Relaxed crystal structures

SrIn4O6 (Cmcm), relaxed in r2SCAN:
{"group": "Cmcm", "cell": {"a": 3.365, "b": 11.191, "c": 16.799}, "sites": [["Sr", "4c", 0, 0.1715, 0.25], ["In", "8f", 0, 0.0821, 0.6376], ["In", "8f", 0, 0.3601, 0.5423], ["O", "4a", 0, 0, 0], ["O", "4c", 0, 0.8319, 0.25], ["O", "8f", 0, 0.2586, 0.0711], ["O", "8f", 0, 0.4464, 0.6558]]}

BaLa4O6 (Cmcm), relaxed in r2SCAN:
{"group": "Cmcm", "cell": {"a": 3.63, "b": 12.059, "c": 18.011}, "sites": [["Ba", "4c", 0, 0.1584, 0.25], ["La", "8f", 0, 0.0978, 0.6352], ["La", "8f", 0, 0.3611, 0.5434], ["O", "4a", 0, 0, 0], ["O", "4c", 0, 0.8154, 0.25], ["O", "8f", 0, 0.271, 0.0922], ["O", "8f", 0, 0.4636, 0.6563]]}

BaSc4O6 (Cmcm), relaxed in r2SCAN:
{"group": "Cmcm", "cell": {"a": 3.21, "b": 10.545, "c": 16.389}, "sites": [["Ba", "4c", 0, 0.1551, 0.25], ["Sc", "8f", 0, 0.099, 0.6296], ["Sc", "8f", 0, 0.3634, 0.5409], ["O", "4a", 0, 0, 0], ["O", "4c", 0, 0.851, 0.25], ["O", "8f", 0, 0.2716, 0.0829], ["O", "8f", 0, 0.4709, 0.6457]]}

CaSc4O6 (C2/m), relaxed in r2SCAN:
{"group": "C2/m", "cell": {"a": 5.424, "b": 9.62, "c": 5.395, "beta": 109.55}, "sites": [["Ca", "2c", 0, 0, 0.5], ["Sc", "4g", 0, 0.165, 0], ["Sc", "4h", 0, 0.6585, 0.5], ["O", "4i", 0.2502, 0, 0.2454], ["O", "8j", 0.2576, 0.3155, 0.2562]]}

SrSc4O6 (C2/m), relaxed in r2SCAN:
{"group": "C2/m", "cell": {"a": 10.426, "b": 3.16, "c": 16.056, "beta": 92.87}, "sites": [["Sr", "4i", 0.6004, 0, 0.336], ["Sc", "4i", 0.3672, 0, 0.0397], ["Sc", "4i", 0.1008, 0, 0.1239], ["Sc", "4i", 0.8441, 0, 0.2176], ["Sc", "4i", 0.8623, 0, 0.4547], ["O", "2a", 0, 0, 0], ["O", "2d", 0.5, 0, 0.5], ["O", "4i", 0.7395, 0, 0.0864], ["O", "4i", 0.4667, 0, 0.1677], ["O", "4i", 0.2116, 0, 0.2358], ["O", "4i", 0.9217, 0, 0.3335], ["O", "4i", 0.2292, 0, 0.4304]]}

SrLa4O6 (C2/m), relaxed in r2SCAN:
{"group": "C2/m", "cell": {"a": 6.242, "b": 11.003, "c": 6.211, "beta": 108.65}, "sites": [["Sr", "2c", 0, 0, 0.5], ["La", "4g", 0, 0.164, 0], ["La", "4h", 0, 0.6587, 0.5], ["O", "4i", 0.2334, 0, 0.2524], ["O", "8j", 0.2668, 0.3167, 0.2641]]}

Sr3La2O6 (C2/m), relaxed in r2SCAN:
{"group": "C2/m", "cell": {"a": 6.383, "b": 10.892, "c": 6.282, "beta": 109.82}, "sites": [["Sr", "2c", 0, 0, 0.5], ["La", "4g", 0, 0.1696, 0], ["Sr", "4h", 0, 0.6549, 0.5], ["O", "4i", 0.2091, 0, 0.2488], ["O", "8j", 0.2751, 0.3106, 0.251]]}

BaLa4O6 (C2/m), relaxed in r2SCAN:
{"group": "C2/m", "cell": {"a": 12.065, "b": 3.622, "c": 18.082, "beta": 93.19}, "sites": [["Ba", "4i", 0.6003, 0, 0.3379], ["La", "4i", 0.3655, 0, 0.0407], ["La", "4i", 0.1012, 0, 0.1281], ["La", "4i", 0.8449, 0, 0.2228], ["La", "4i", 0.8637, 0, 0.453], ["O", "2a", 0, 0, 0], ["O", "2d", 0.5, 0, 0.5], ["O", "4i", 0.7379, 0, 0.0933], ["O", "4i", 0.466, 0, 0.1728], ["O", "4i", 0.2112, 0, 0.2423], ["O", "4i", 0.9436, 0, 0.3362], ["O", "4i", 0.2299, 0, 0.431]]}

CaLa4O6 (C2/m), relaxed in r2SCAN:
{"group": "C2/m", "cell": {"a": 11.925, "b": 3.522, "c": 17.658, "beta": 93.14}, "sites": [["Ca", "4i", 0.5983, 0, 0.3464], ["La", "4i", 0.3646, 0, 0.0413], ["La", "4i", 0.0995, 0, 0.1341], ["La", "4i", 0.8445, 0, 0.2317], ["La", "4i", 0.865, 0, 0.4524], ["O", "2a", 0, 0, 0], ["O", "2d", 0.5, 0, 0.5], ["O", "4i", 0.7378, 0, 0.0985], ["O", "4i", 0.4597, 0, 0.175], ["O", "4i", 0.2067, 0, 0.2537], ["O", "4i", 0.9679, 0, 0.3399], ["O", "4i", 0.221, 0, 0.4265]]}

SrSc4O6 (Cmcm), relaxed in r2SCANh:
{"group": "Cmcm", "cell": {"a": 3.158, "b": 10.426, "c": 15.993}, "sites": [["Sr", "4c", 0, 0.1562, 0.25], ["Sc", "8f", 0, 0.0975, 0.6316], ["Sc", "8f", 0, 0.3608, 0.5416], ["O", "4a", 0, 0, 0], ["O", "4c", 0, 0.834, 0.25], ["O", "8f", 0, 0.273, 0.0866], ["O", "8f", 0, 0.4646, 0.6524]]}

Sr4TaO6 (P4/mmm), relaxed in r2SCAN:
{"group": "P4/mmm", "cell": {"a": 3.911, "c": 23.047}, "sites": [["Sr", "1c", 0.5, 0.5, 0], ["Sr", "2h", 0.5, 0.5, 0.1742], ["Sr", "2g", 0, 0, 0.285], ["Sr", "2h", 0.5, 0.5, 0.3922], ["Sr", "1b", 0, 0, 0.5], ["Ta", "2g", 0, 0, 0.0888], ["O", "1a", 0, 0, 0], ["O", "4i", 0, 0.5, 0.0885], ["O", "2g", 0, 0, 0.1789], ["O", "2h", 0.5, 0.5, 0.2821], ["O", "2g", 0, 0, 0.3918], ["O", "1d", 0.5, 0.5, 0.5]]}

Sr4TaO6 (I4/mcm), relaxed in r2SCAN:
{"group": "I4/mcm", "cell": {"a": 5.462, "c": 46.589}, "sites": [["Sr", "4a", 0, 0, 0.25], ["Sr", "4d", 0, 0.5, 0], ["Sr", "8f", 0, 0, 0.143], ["Sr", "8g", 0, 0.5, 0.0884], ["Sr", "8g", 0, 0.5, 0.1964], ["Ta", "8f", 0, 0, 0.0444], ["O", "4b", 0, 0.5, 0.25], ["O", "4c", 0, 0, 0], ["O", "8f", 0, 0, 0.0894], ["O", "8f", 0, 0, 0.1961], ["O", "8g", 0, 0.5, 0.142], ["O", "16l", 0.1989, 0.6989, 0.0445]]}
